Relaxed point defects in CsAgLa2Te4 (P21/c)

Each is one defect in a periodic cell, named by the atoms that it adds and removes. Nearby atoms may have rearranged, and its site needn't be the most stable one. Unless it was free, the lattice is the bulk crystal's, which may come from another functional.

Ag in place of one La atom (Ag9Cs8La15Te32, charge -1, atomic moments summing to 0.6 μB), relaxed in r2SCAN+rVV10:
64
Lattice="1.3034 9.3366 -7.9877 1.3034 -9.3366 -7.9877 -16.3086 0 0.0035" pbc="T T T"
La -1.266 -1.133 -14.587
Cs -5.912 1.168 -14.006
La -10.605 -1.166 -13.303
Te 0.234 -3.469 -12.989
Te 0.316 1.168 -12.954
Ag -13.262 -3.447 -12.391
Te -3.455 -1.157 -12.201
Te -3.451 3.505 -12.234
Te -8.975 -3.511 -11.75
Te -8.927 1.173 -11.794
Ag 0.936 3.528 -11.513
Te -12.743 -1.127 -10.988
Te -12.63 3.406 -10.937
La -1.919 -3.508 -10.596
La -1.876 1.194 -10.599
La -1.925 5.827 -10.599
Cs -6.574 -5.822 -9.998
Cs -6.589 -1.165 -10.003
Cs -6.575 3.502 -10.003
La -11.22 -3.442 -9.399
La -11.238 5.813 -9.396
Ag -9.854 1.124 -9.147
Te -0.337 -5.801 -8.968
Te -0.412 -1.174 -8.981
Te -0.34 3.539 -8.972
Te -0.411 8.16 -8.986
Ag -13.899 -1.159 -8.469
Ag -13.904 8.156 -8.485
Te -4.11 -8.154 -8.238
Te -4.122 -3.487 -8.214
Te -4.116 1.176 -8.247
Te -4.12 5.859 -8.215
Te -9.639 -5.848 -7.779
Te -9.571 -1.241 -7.697
Te -9.607 3.542 -7.75
Te -9.661 8.155 -7.726
Ag 0.194 -8.159 -7.522
Ag 0.23 1.188 -7.524
Te -13.305 1.191 -7.102
Te -13.34 -8.15 -7.027
Te -13.43 -3.534 -7.02
Te -13.441 5.804 -7.02
La -2.523 -5.825 -6.598
La -2.591 -1.142 -6.604
La -2.542 3.504 -6.609
Cs -7.215 -3.544 -5.975
Cs -7.221 1.174 -6.019
Cs -7.215 5.871 -5.977
La -11.83 -1.19 -5.431
La -11.807 3.52 -5.433
La -11.837 -5.84 -5.34
Te -1.061 -3.456 -4.988
Te -0.981 1.155 -4.977
Ag -14.536 -3.608 -4.397
Te -4.777 -1.158 -4.213
Te -4.768 3.514 -4.247
Te -10.265 1.172 -3.799
Te -10.276 -3.501 -3.745
Ag -0.437 3.53 -3.54
Te -14.068 -1.141 -3.071
Te -13.976 3.456 -3.033
La -3.189 1.196 -2.612
Cs -7.891 -1.164 -1.989
La -12.452 1.14 -1.403

La in place of one Te atom (Ag8Cs8La17Te31, charge +1), loosely relaxed in r2SCAN+rVV10:
64
Lattice="1.3034 9.3366 -7.9877 1.3034 -9.3366 -7.9877 -16.3086 0 0.0035" pbc="T T T"
La -1.26 -1.201 -14.623
Cs -5.898 1.247 -14.016
La -10.545 -1.084 -13.385
Te 0.236 -3.514 -12.962
Te 0.33 1.082 -12.973
Ag -13.261 -3.326 -12.414
Te -3.447 -1.154 -12.217
Te -3.4 3.428 -12.159
Te -8.956 -3.427 -11.832
Te -8.895 1.175 -11.709
Ag 0.936 3.408 -11.52
Te -12.729 -0.933 -11.085
Te -12.794 -5.619 -10.79
Te -12.661 3.492 -10.826
La -2.019 -3.536 -10.663
La -1.798 1.097 -10.571
La -1.818 5.744 -10.611
Cs -6.617 -5.857 -10.014
Cs -6.528 -1.198 -9.955
Cs -6.529 3.497 -9.905
La -11.05 -3.275 -9.461
La -11.071 1.204 -9.319
La -11.19 5.92 -9.306
Te -0.492 -5.971 -9.067
Te -0.275 3.458 -8.969
Te -0.214 -1.379 -8.929
Ag -13.928 8.333 -8.392
Te -4.122 -8.22 -8.277
Ag -13.382 -1.428 -8.299
Te -4.028 5.799 -8.279
Te -4.117 -3.567 -8.199
Te -4.033 1.086 -8.246
Te -9.621 8.296 -7.759
Te -9.747 -5.695 -7.741
Te -9.637 3.564 -7.667
Te -9.556 -1.14 -7.637
Ag 0.208 -8.282 -7.521
La -14.921 -3.912 -7.541
Ag 0.23 1.09 -7.531
Te -13.371 -7.9 -6.979
Te -13.336 1.215 -7.016
Te -13.456 5.919 -7
La -2.621 -5.947 -6.579
La -2.546 -1.233 -6.627
La -2.505 3.44 -6.628
Cs -7.166 5.902 -6.071
Cs -7.19 1.16 -5.962
Cs -7.21 -3.576 -5.944
La -11.937 -1.225 -5.404
La -11.913 3.558 -5.371
La -11.717 -5.803 -5.182
Te -0.836 -3.601 -5.122
Te -0.98 1.053 -4.984
Ag -14.001 -3.593 -4.668
Te -4.73 -1.313 -4.266
Te -4.772 3.463 -4.293
Te -10.376 1.203 -3.812
Te -10.24 -3.439 -3.671
Ag -0.47 3.428 -3.628
Te -14.098 -1.14 -2.979
La -3.277 1.051 -2.71
Cs -7.854 -1.134 -2.041
La -12.507 1.217 -1.42
Te -1.702 -1.225 -1.049

La in place of one Te atom (Ag8Cs8La17Te31, charge +3, atomic moments summing to 0.7 μB), relaxed in r2SCAN+rVV10:
64
Lattice="1.3034 9.3366 -7.9877 1.3034 -9.3366 -7.9877 -16.3086 0 0.0035" pbc="T T T"
La -1.166 -1.256 -14.625
Cs -5.733 1.109 -13.99
La -10.393 -1.162 -13.38
Te 0.485 1.148 -13.051
Ag -13.159 -3.41 -12.498
Te -3.313 -1.19 -12.226
Te -3.407 3.393 -12.218
Te -8.827 1.201 -11.794
Te -8.862 -3.473 -11.713
Ag 0.865 3.388 -11.332
Te -12.66 -1.038 -11.067
Te -12.554 3.619 -11.123
Te -12.575 -5.75 -10.968
La -1.847 -3.544 -10.631
La -1.766 1.108 -10.556
La -1.913 5.689 -10.581
Cs -6.422 -5.828 -9.968
Cs -6.4 -1.141 -10.011
Cs -6.434 3.497 -9.939
La -11.133 -3.323 -9.496
La -11.026 1.217 -9.402
La -11.063 5.966 -9.378
Te -0.308 7.967 -9.081
Te -0.284 -5.965 -9.013
Te -0.274 -1.287 -8.976
Te -0.23 3.47 -8.87
Ag -13.822 -1.027 -8.508
Ag -13.851 8.205 -8.49
Te -4.031 -8.272 -8.272
Te -4.035 -3.508 -8.237
Te -3.975 1.115 -8.246
Te -4.015 5.766 -8.189
Te -9.512 -1.146 -7.785
Te -9.553 3.573 -7.81
Te -9.524 8.296 -7.777
Ag 0.354 -8.484 -7.703
Ag 0.309 1.063 -7.508
Te -13.29 5.874 -7.061
Te -13.135 -8.104 -7.037
Te -13.193 -3.38 -7.007
Te -13.198 1.269 -7.03
La -2.656 -5.915 -6.658
La -2.477 -1.187 -6.618
La -2.446 3.412 -6.56
La -15.14 -5.773 -6.181
Cs -7.106 -3.559 -6.042
Cs -7.065 1.177 -6.037
Cs -7.086 5.842 -5.996
La -11.515 -5.756 -5.378
La -11.653 -1.037 -5.374
La -11.718 3.595 -5.42
Te -0.919 -3.607 -4.973
Te -0.849 1.037 -4.951
Te -0.933 5.798 -4.979
Ag -14.43 -3.172 -4.407
Te -4.686 -1.301 -4.267
Te -4.675 3.448 -4.226
Te -10.138 -3.419 -3.755
Te -10.126 1.29 -3.773
Ag -0.348 3.416 -3.586
Te -13.926 -0.923 -3.017
La -3.153 1.038 -2.693
Cs -7.718 -1.184 -2.009
La -12.322 1.235 -1.479

La in place of one Te atom (Ag8Cs8La17Te31, charge +5), relaxed in r2SCAN+rVV10:
64
Lattice="1.3034 9.3366 -7.9877 1.3034 -9.3366 -7.9877 -16.3086 0 0.0035" pbc="T T T"
La -1.306 -1.359 -14.533
Cs -5.8 1.108 -13.994
La -10.423 -1.404 -13.252
Te 0.492 1.121 -12.954
Te 0.31 -3.531 -12.931
Ag -13.237 -3.612 -12.422
Te -3.424 -1.141 -12.186
Te -3.479 3.472 -12.108
Te -8.972 1.1 -11.863
Te -8.891 -3.616 -11.763
Ag 0.822 3.427 -11.315
Te -12.567 3.475 -11.253
Te -12.704 -1.217 -11.051
La -1.954 -3.495 -10.642
La -1.839 1.145 -10.524
La -1.891 5.764 -10.526
Cs -6.417 -5.867 -9.998
Cs -6.508 -1.143 -10.009
Cs -6.493 3.411 -9.898
La -11.085 -3.542 -9.432
La -11.115 1.074 -9.411
La -11.128 5.888 -9.323
Te -0.294 -5.808 -9.018
Te -0.317 -1.26 -9.011
Te -0.423 8.16 -8.976
Te -0.234 3.519 -8.856
Ag -14.142 7.461 -8.941
Ag -13.874 -1.218 -8.504
Te -3.93 -8.226 -8.229
Te -4.112 -3.438 -8.244
Te -4.012 1.12 -8.231
Te -4.064 5.74 -8.214
Te -9.531 -5.886 -7.785
Te -9.59 -1.205 -7.787
Te -9.648 3.461 -7.839
Ag -0.956 -8.132 -7.716
Te -9.683 8.221 -7.701
Ag 0.23 1.089 -7.543
Te -13.288 1.116 -7.051
Te -13.229 -3.584 -6.965
Te -13.364 5.757 -7
La -2.898 -5.761 -6.576
La -2.49 -1.148 -6.642
La -2.471 3.424 -6.573
La -15.266 -5.909 -6.204
Cs -7.089 1.132 -6.085
Cs -7.129 -3.465 -5.993
Cs -7.155 5.803 -6.049
La -11.788 3.441 -5.46
La -11.707 -1.113 -5.414
La -11.268 -5.578 -5.19
Te -0.882 -3.656 -5.051
Te -0.85 1.043 -4.962
Ag -14.42 -3.272 -4.371
Te -4.669 -1.291 -4.265
Te -4.725 3.495 -4.278
Te -10.117 1.175 -3.854
Te -10.087 -3.303 -3.583
Ag -0.353 3.424 -3.616
Te -13.956 -0.982 -3.03
Te -13.912 3.392 -2.958
La -3.204 1.107 -2.836
Cs -7.694 -1.109 -1.908
La -12.16 1.176 -1.565

La in place of one Te atom (Ag8Cs8La17Te31, charge -1, atomic moments summing to 0.8 μB), relaxed in r2SCAN+rVV10:
64
Lattice="1.3034 9.3366 -7.9877 1.3034 -9.3366 -7.9877 -16.3086 0 0.0035" pbc="T T T"
Ag -13.512 -0.473 -14.989
La -1.3 -1.266 -14.701
Cs -5.882 1.121 -14.044
La -10.605 -1.143 -13.406
Te 0.255 0.996 -12.996
Ag -13.263 -3.456 -12.522
Te -3.49 -1.241 -12.27
Te -3.484 3.431 -12.238
Te -8.998 -3.484 -11.802
Te -8.881 1.098 -11.735
Ag 0.833 3.288 -11.405
Te -12.624 3.496 -11.212
Te -12.808 -1.124 -11.013
La -1.953 -3.604 -10.674
La -1.922 1.079 -10.629
La -1.856 5.733 -10.603
Cs -6.496 -5.852 -10.142
Cs -6.555 -1.26 -10.025
Cs -6.538 3.435 -9.991
La -11.167 -3.482 -9.44
La -11.142 1.141 -9.443
La -11.232 5.908 -9.406
Te -0.4 -5.927 -9.055
Te -0.403 -1.327 -9.039
Te -0.407 8.069 -9.014
Te -0.335 3.41 -8.935
Ag -13.922 -1.223 -8.414
Te -4.142 -8.258 -8.323
Te -4.138 -3.576 -8.271
Te -4.112 1.034 -8.257
Te -4.121 5.722 -8.28
Te -9.414 -5.749 -7.916
Te -9.625 -1.17 -7.792
Te -9.651 3.513 -7.836
Te -9.671 8.196 -7.761
Ag 0.21 1 -7.571
Te -13.32 1.186 -7.064
Te -13.434 5.872 -7.096
Ag -12.828 -8.025 -6.969
Te -13.345 -3.634 -7.016
La -2.66 -5.973 -6.668
La -2.555 -1.284 -6.651
La -2.557 3.37 -6.63
La -15.137 -6.379 -6.309
Cs -7.196 1.115 -6.068
Cs -7.242 5.817 -6.069
Cs -7.165 -3.49 -6.008
La -11.867 3.581 -5.471
La -11.4 -5.789 -5.408
La -11.83 -1.155 -5.379
Te -0.962 -3.722 -5.08
Te -1.073 5.773 -5.058
Te -0.975 1.006 -5.014
Ag -14.531 -3.285 -4.456
Te -4.728 -1.285 -4.259
Te -4.772 3.4 -4.306
Te -10.244 1.22 -3.857
Te -10.191 -3.389 -3.684
Ag -0.473 3.401 -3.634
Te -14.002 -1.04 -3.012
Te -14.01 3.51 -3.042
La -3.189 1.035 -2.656
Cs -7.853 -1.145 -1.994
La -12.377 1.23 -1.452

La in place of one Te atom (Ag8Cs8La17Te31, charge +2, atomic moments summing to 0.5 μB), loosely relaxed in r2SCAN+rVV10:
64
Lattice="1.3034 9.3366 -7.9877 1.3034 -9.3366 -7.9877 -16.3086 0 0.0035" pbc="T T T"
La -1.257 -1.213 -14.626
Cs -5.896 1.217 -14.002
La -10.576 -1.079 -13.381
Te 0.235 -3.522 -12.951
Te 0.329 1.069 -12.98
Ag -13.269 -3.349 -12.418
Te -3.448 -1.163 -12.22
Te -3.399 3.426 -12.156
Te -8.961 -3.421 -11.835
Te -8.918 1.172 -11.715
Ag 0.911 3.385 -11.526
Te -12.754 -0.996 -10.999
Te -12.657 3.55 -10.936
Te -12.796 -5.622 -10.77
La -2.044 -3.551 -10.68
La -1.801 1.094 -10.582
La -1.813 5.731 -10.595
Cs -6.576 -5.82 -10.011
Cs -6.523 -1.188 -9.968
Cs -6.528 3.485 -9.905
La -11.015 -3.306 -9.465
La -11.104 1.233 -9.33
La -11.198 5.931 -9.304
Te -0.517 -5.995 -9.084
Te -0.257 3.436 -8.969
Te -0.208 -1.412 -8.923
Ag -13.929 8.345 -8.415
Te -4.124 -8.234 -8.277
Te -4.028 1.077 -8.254
Te -4.021 5.783 -8.276
Te -4.113 -3.562 -8.198
Ag -13.418 -1.388 -8.237
Te -9.705 -5.705 -7.749
Te -9.583 -1.111 -7.665
Te -9.661 3.572 -7.679
Te -9.644 8.288 -7.732
La -14.981 -3.963 -7.577
Ag 0.209 -8.286 -7.522
Ag 0.22 1.07 -7.525
Te -13.373 -7.89 -6.975
Te -13.334 1.192 -6.993
Te -13.469 5.931 -7.005
La -2.646 -5.966 -6.587
La -2.555 -1.235 -6.626
La -2.496 3.427 -6.627
Cs -7.176 5.888 -6.068
Cs -7.205 -3.56 -5.958
Cs -7.187 1.169 -5.989
La -11.92 3.586 -5.375
La -11.807 -1.114 -5.312
La -11.672 -5.81 -5.211
Te -0.812 -3.623 -5.148
Te -0.971 1.036 -4.978
Ag -14.019 -3.48 -4.672
Te -4.729 -1.339 -4.265
Te -4.773 3.45 -4.303
Te -10.333 1.278 -3.773
Te -10.247 -3.438 -3.674
Ag -0.469 3.416 -3.627
Te -14.071 -1.099 -3.006
La -3.291 1.031 -2.723
Cs -7.858 -1.15 -2.005
La -12.492 1.231 -1.391
Te -1.692 -1.226 -1.054

La in place of one Te atom (Ag8Cs8La17Te31, charge +4, atomic moments summing to 0.5 μB), relaxed in r2SCAN+rVV10:
64
Lattice="1.3034 9.3366 -7.9877 1.3034 -9.3366 -7.9877 -16.3086 0 0.0035" pbc="T T T"
La -1.164 -1.267 -14.625
Cs -5.675 1.037 -13.942
La -10.387 -1.131 -13.411
Te 0.481 1.144 -13.062
Ag -13.175 -3.38 -12.507
Te -3.294 -1.202 -12.216
Te -3.407 3.391 -12.208
Te -8.823 1.201 -11.78
Te -8.875 -3.452 -11.713
Ag 0.799 3.386 -11.359
Te -12.716 -0.959 -11.114
Te -12.627 3.616 -11.062
Te -12.545 -5.704 -10.924
La -1.834 -3.548 -10.624
La -1.91 5.69 -10.571
La -1.765 1.101 -10.547
Cs -6.344 -5.832 -10.047
Cs -6.381 -1.141 -10.008
Cs -6.422 3.491 -9.918
La -11.188 -3.177 -9.589
La -11.021 1.228 -9.363
La -11.066 5.959 -9.357
Te -0.296 7.96 -9.074
Te -0.275 -5.968 -9.008
Te -0.264 -1.29 -8.966
Te -0.217 3.47 -8.87
Ag -13.828 -1.033 -8.507
Ag -13.853 8.213 -8.487
Te -4.026 -8.28 -8.278
Te -4.031 -3.505 -8.235
Te -3.97 1.116 -8.244
Te -4.006 5.761 -8.184
Te -9.498 -1.157 -7.791
Te -9.557 3.583 -7.798
Te -9.528 8.326 -7.805
Ag 0.366 -8.486 -7.705
Ag 0.306 1.066 -7.51
Te -13.092 -8.056 -7.067
Te -13.286 5.886 -7.056
Te -13.144 -3.44 -7.026
Te -13.196 1.255 -7.017
La -2.69 -5.922 -6.665
La -2.472 -1.173 -6.618
La -2.432 3.406 -6.56
La -15.168 -5.791 -6.182
Cs -7.046 -3.502 -5.989
Cs -7.052 1.18 -6.028
Cs -7.076 5.844 -5.994
La -11.646 -1.064 -5.405
La -11.725 3.6 -5.413
La -11.617 -5.762 -5.184
Te -0.922 -3.614 -4.993
Te -0.925 5.791 -4.975
Te -0.825 1.04 -4.945
Ag -14.436 -3.219 -4.458
Te -4.664 -1.292 -4.255
Te -4.649 3.45 -4.233
Te -10.146 1.275 -3.771
Te -10.141 -3.417 -3.74
Ag -0.329 3.417 -3.578
Te -14.003 -0.977 -3.069
La -3.135 1.039 -2.694
Cs -7.704 -1.189 -2.009
La -12.414 1.11 -1.599

La in place of one Te atom (Ag8Cs8La17Te31, charge -2, atomic moments summing to 0.4 μB), relaxed in r2SCAN+rVV10:
64
Lattice="1.3034 9.3366 -7.9877 1.3034 -9.3366 -7.9877 -16.3086 0 0.0035" pbc="T T T"
Ag -13.504 -0.483 -15.002
La -1.29 -1.256 -14.697
Cs -5.881 1.144 -14.042
La -10.598 -1.135 -13.444
Te 0.262 0.999 -12.968
Ag -13.25 -3.457 -12.531
Te -3.489 -1.241 -12.273
Te -3.48 3.425 -12.224
Te -8.989 -3.479 -11.814
Te -8.872 1.096 -11.736
Ag 0.818 3.304 -11.394
Te -12.634 3.5 -11.187
Te -12.795 -1.114 -11.033
La -1.95 -3.605 -10.661
La -1.924 1.08 -10.621
La -1.87 5.737 -10.602
Cs -6.501 -5.863 -10.126
Cs -6.546 -1.256 -10.028
Cs -6.535 3.451 -10.002
La -11.169 -3.476 -9.454
La -11.137 1.143 -9.451
La -11.205 5.891 -9.42
Te -0.4 -5.938 -9.051
Te -0.388 -1.336 -9.035
Te -0.409 8.085 -9.023
Te -0.343 3.424 -8.923
Ag -13.899 -1.23 -8.426
Te -4.156 -8.265 -8.331
Te -4.14 -3.573 -8.273
Te -4.12 1.047 -8.251
Te -4.127 5.731 -8.272
Te -9.439 -5.741 -7.915
Te -9.621 -1.172 -7.789
Te -9.63 3.502 -7.819
Te -9.63 8.176 -7.777
Ag 0.196 1.002 -7.58
Te -13.325 1.186 -7.07
Te -13.422 5.855 -7.111
Te -13.346 -3.642 -7.019
Ag -12.826 -8.015 -6.944
La -2.643 -5.98 -6.677
La -2.564 -1.286 -6.655
La -2.558 3.379 -6.623
La -15.172 -6.342 -6.3
Cs -7.197 1.106 -6.068
Cs -7.234 5.82 -6.063
Cs -7.17 -3.511 -6.002
La -11.862 3.572 -5.466
La -11.437 -5.795 -5.398
La -11.83 -1.165 -5.377
Te -0.967 -3.7 -5.067
Te -0.976 0.998 -5.021
Te -1.067 5.788 -5.05
Ag -14.53 -3.295 -4.459
Te -4.74 -1.285 -4.267
Te -4.78 3.405 -4.309
Te -10.247 1.208 -3.848
Te -10.172 -3.395 -3.7
Ag -0.508 3.397 -3.636
Te -14.004 -1.055 -3.011
Te -14.024 3.499 -3.048
La -3.195 1.043 -2.664
Cs -7.839 -1.147 -2.007
La -12.389 1.214 -1.428

La in place of one Cs atom (Ag8Cs7La17Te32, charge +2), relaxed in r2SCAN+rVV10:
64
Lattice="1.3034 9.3366 -7.9877 1.3034 -9.3366 -7.9877 -16.3086 0 0.0035" pbc="T T T"
La -1.347 -1.148 -14.592
La -5.87 1.169 -13.98
La -10.447 -1.165 -13.364
Te 0.272 1.121 -12.977
Te 0.229 -3.42 -12.946
Ag -13.269 -3.506 -12.433
Te -3.773 -0.988 -12.363
Te -3.747 3.335 -12.382
Te -8.59 1.182 -11.921
Te -8.962 -3.507 -11.739
Ag 0.893 3.461 -11.55
Te -12.645 -1.15 -11.009
Te -12.591 3.489 -11.002
Te -12.655 -5.847 -10.921
La -1.978 -3.512 -10.594
La -1.956 1.184 -10.618
La -1.957 5.803 -10.607
Cs -6.495 -5.773 -10.119
Cs -6.541 3.568 -9.859
Cs -6.552 -1.223 -9.85
La -11.122 -3.481 -9.364
La -11.081 1.156 -9.394
La -11.15 5.858 -9.358
Te -0.406 -1.165 -9.057
Te -0.393 -5.804 -8.955
Te -0.346 3.501 -9.024
Te -0.457 8.143 -8.974
Ag -13.913 -1.203 -8.477
Ag -13.944 8.228 -8.423
Te -4.101 -3.484 -8.189
Te -4.086 1.17 -8.216
Te -4.095 5.833 -8.212
Te -4.448 -8.172 -8.081
Te -9.64 3.495 -7.762
Te -9.635 -1.15 -7.719
Te -9.287 -6.023 -7.618
Te -9.316 8.35 -7.6
Ag 0.218 -8.175 -7.523
Ag 0.206 1.159 -7.533
Te -13.298 1.19 -7.081
Te -13.268 -8.118 -6.972
Te -13.36 -3.565 -7.023
Te -13.351 5.87 -7
La -2.602 -5.863 -6.612
La -2.522 -1.139 -6.604
La -2.488 3.496 -6.604
Cs -7.186 -3.351 -5.978
Cs -7.171 1.171 -5.993
Cs -7.186 5.688 -5.996
La -11.701 -5.805 -5.388
La -11.871 -1.169 -5.38
La -11.832 3.512 -5.375
Te -1.076 -3.534 -4.99
Te -0.951 1.16 -4.933
Ag -14.574 -3.503 -4.459
Te -4.722 3.498 -4.26
Te -4.715 -1.165 -4.22
Te -10.272 1.175 -3.793
Te -10.277 -3.485 -3.734
Ag -0.449 3.547 -3.507
Te -14.027 -1.139 -2.972
La -3.201 1.184 -2.627
Cs -7.812 -1.218 -2.125
La -12.379 1.152 -1.38

La in place of one Ag atom (Ag7Cs8La17Te32, charge +2), loosely relaxed in r2SCAN+rVV10:
64
Lattice="1.3034 9.3366 -7.9877 1.3034 -9.3366 -7.9877 -16.3086 0 0.0035" pbc="T T T"
Te -12.075 0.922 -15.133
La -1.499 -1.062 -14.442
Cs -5.897 1.183 -13.961
La -10.385 -1.257 -13.284
Te 0.269 -3.352 -13.003
Te 0.325 1.168 -12.939
Ag -13.282 -3.596 -12.422
Te -3.456 3.484 -12.254
Te -3.506 -1.09 -12.055
Te -8.985 1.171 -11.794
Te -8.941 -3.582 -11.704
Ag 0.858 3.522 -11.512
Te -12.717 -1.19 -11.068
Te -12.643 3.499 -10.938
La -2.09 5.79 -10.624
La -1.871 -3.418 -10.536
La -1.832 1.253 -10.536
Cs -6.489 3.447 -10
Cs -6.503 -5.782 -9.943
Cs -6.537 -1.133 -9.928
La -11.203 -3.538 -9.396
La -11.157 1.094 -9.4
La -10.864 5.714 -9.404
Te -0.312 -5.753 -8.97
Te -0.352 -1.09 -8.929
Te -0.281 3.675 -8.936
La -14.343 7.76 -8.71
Ag -13.874 -1.195 -8.499
Te -4.15 -8.058 -8.197
Te -4.039 -3.428 -8.177
Te -4.034 1.229 -8.211
Te -4.155 5.861 -8.15
Te -9.58 -1.211 -7.821
Te -9.535 3.386 -7.755
Te -9.63 -5.853 -7.745
Te -9.562 8.148 -7.738
Ag 0.133 -8.096 -7.519
Ag 0.199 1.293 -7.477
Te -13.418 -3.569 -7.051
Te -13.299 1.13 -6.991
Te -13.171 5.621 -6.95
La -2.503 -5.778 -6.587
La -2.538 -1.076 -6.562
La -2.514 3.57 -6.589
Cs -7.128 -3.496 -6.055
Cs -7.105 1.161 -6.025
Cs -7.208 5.889 -5.958
La -11.725 -1.251 -5.511
La -11.882 -5.883 -5.438
La -11.678 3.354 -5.33
Te -1.057 -3.39 -4.853
Te -0.981 1.23 -4.908
Ag -14.575 -3.561 -4.496
Te -4.782 3.692 -4.278
Te -4.769 -1.12 -4.235
Te -10.203 -3.607 -3.868
Te -10.155 1.046 -3.785
Ag -0.426 3.633 -3.545
Te -13.815 -1.206 -3.086
Te -13.93 3.379 -3.014
La -3.354 1.396 -2.7
Cs -7.789 -1.199 -1.983
La -12.268 1.153 -1.411
Te -2.24 -1 -1.003

La in place of one Ag atom (Ag7Cs8La17Te32, charge +1, atomic moments summing to 0.4 μB), relaxed in r2SCAN+rVV10:
64
Lattice="1.3034 9.3366 -7.9877 1.3034 -9.3366 -7.9877 -16.3086 0 0.0035" pbc="T T T"
Te -12.049 0.946 -15.121
La -1.47 -1.071 -14.463
Cs -5.898 1.176 -13.956
La -10.413 -1.263 -13.263
Te 0.278 -3.358 -12.989
Te 0.318 1.176 -12.94
Ag -13.252 -3.607 -12.374
Te -3.468 3.498 -12.247
Te -3.509 -1.096 -12.069
Te -8.972 1.167 -11.791
Te -8.924 -3.583 -11.694
Ag 0.858 3.538 -11.514
Te -12.728 -1.187 -11.04
Te -12.662 3.456 -10.995
La -2.068 5.812 -10.616
La -1.87 -3.424 -10.541
La -1.839 1.258 -10.541
Cs -6.505 -5.79 -9.955
Cs -6.519 3.465 -9.995
Cs -6.531 -1.129 -9.936
La -11.197 -3.543 -9.389
La -11.148 1.11 -9.391
La -11.029 5.756 -9.418
Te -0.317 -5.757 -8.964
Te -0.354 -1.09 -8.93
Te -0.284 3.666 -8.936
La -14.263 7.738 -8.752
Ag -13.863 -1.211 -8.473
Te -4.157 -8.065 -8.202
Te -4.055 -3.427 -8.182
Te -4.048 1.233 -8.213
Te -4.161 5.86 -8.159
Te -9.559 -1.21 -7.836
Te -9.548 3.396 -7.769
Te -9.609 -5.853 -7.749
Te -9.608 8.142 -7.733
Ag 0.16 -8.109 -7.519
Ag 0.219 1.294 -7.473
Te -13.416 -3.585 -7.045
Te -13.29 1.128 -6.994
Te -13.214 5.617 -6.88
La -2.51 -5.78 -6.584
La -2.543 -1.074 -6.562
La -2.509 3.572 -6.584
Cs -7.154 -3.496 -6.042
Cs -7.131 1.171 -6.037
Cs -7.219 5.865 -5.977
La -11.696 -1.273 -5.487
La -11.846 -5.867 -5.422
La -11.676 3.365 -5.346
Te -1.055 -3.391 -4.878
Te -0.982 1.229 -4.91
Ag -14.558 -3.543 -4.472
Te -4.781 3.673 -4.27
Te -4.79 -1.114 -4.237
Te -10.197 -3.609 -3.854
Te -10.126 1.046 -3.786
Ag -0.407 3.629 -3.535
Te -13.83 -1.097 -3.201
Te -13.931 3.366 -2.983
La -3.337 1.37 -2.683
Cs -7.821 -1.22 -1.985
La -12.256 1.158 -1.435
Te -2.189 -1.019 -1.001
